Relaxed structures: CaFI on GeSe

In the stack, the two sheets are strained by up to about 3% to share a cell.

The stack (Ca18F18Ge16I18Se16), relaxed in r2SCAN+rVV10:
86
Lattice="11.9223 0 0 -3.8465 11.8176 0 0 0 26.02" pbc="T T F"
Ge 0.308 2.771 6.99
Ge 6.276 2.77 7.022
Ge 3.82 5.721 6.956
Ge 9.788 5.722 7.01
Ge 1.375 8.679 7.011
Ge 7.335 8.678 6.995
Ge -1.079 11.635 7.03
Ge 4.88 11.636 7.022
Se 0.214 0.189 7.131
Se 3.724 3.138 7.105
Se 9.68 3.142 7.123
Se 1.266 6.1 7.077
Se 7.237 6.095 7.117
Se -1.178 9.053 7.15
Se 4.78 9.057 7.109
Se 6.174 0.189 7.158
Se 0.731 3.146 9.441
Se 4.231 6.082 9.404
Se 3.19 0.196 9.491
Se 9.154 0.186 9.484
Se 6.696 3.146 9.484
Ge 0.855 5.729 9.54
Se -1.709 6.092 9.472
Se 1.803 9.04 9.477
Se 7.748 9.042 9.454
Ge 3.286 2.79 9.567
Ge 9.259 2.776 9.587
Ge 6.786 5.733 9.571
Ge -1.619 8.674 9.601
Ge 4.357 8.657 9.564
Ge 1.898 11.627 9.614
Ge 7.862 11.631 9.59
I 0.415 10.021 13.148
I 0.328 2.13 13.157
I 4.316 2.132 13.158
I 8.274 2.13 13.161
I 0.368 6.08 13.171
I 4.352 6.079 13.177
I 8.33 6.079 13.154
I 4.389 10.026 13.153
I 8.373 10.023 13.162
Ca 2.299 0.168 14.824
Ca 6.271 0.166 14.826
Ca 10.249 0.169 14.829
Ca 2.34 4.104 14.829
Ca 6.318 4.108 14.828
Ca 10.288 4.107 14.825
Ca 6.358 8.049 14.826
Ca -1.591 8.052 14.828
Ca 2.384 8.055 14.828
F 0.312 0.168 16.103
F 4.285 0.169 16.103
F 8.261 0.168 16.102
F 2.319 2.139 16.107
F 6.295 2.14 16.106
F 10.267 2.141 16.106
F 0.353 4.106 16.099
F 4.327 4.107 16.099
F 8.304 4.107 16.1
F -1.612 6.078 16.105
F 2.36 6.078 16.105
F 6.34 6.077 16.106
F 0.396 8.05 16.102
F 4.372 8.052 16.103
F 8.345 8.051 16.1
F -1.569 10.017 16.105
F 2.403 10.018 16.106
F 6.38 10.017 16.105
Ca 0.332 2.139 17.38
Ca 4.309 2.139 17.381
Ca 8.28 2.139 17.381
Ca 0.374 6.076 17.379
Ca 4.35 6.078 17.378
Ca 8.325 6.078 17.379
Ca 0.417 10.018 17.382
Ca 4.392 10.018 17.383
Ca 8.367 10.018 17.383
I 2.299 0.17 19.047
I 6.272 0.169 19.046
I 10.246 0.169 19.046
I 2.341 4.109 19.045
I 6.315 4.109 19.046
I 10.289 4.109 19.047
I -1.591 8.047 19.046
I 2.383 8.047 19.045
I 6.358 8.046 19.045
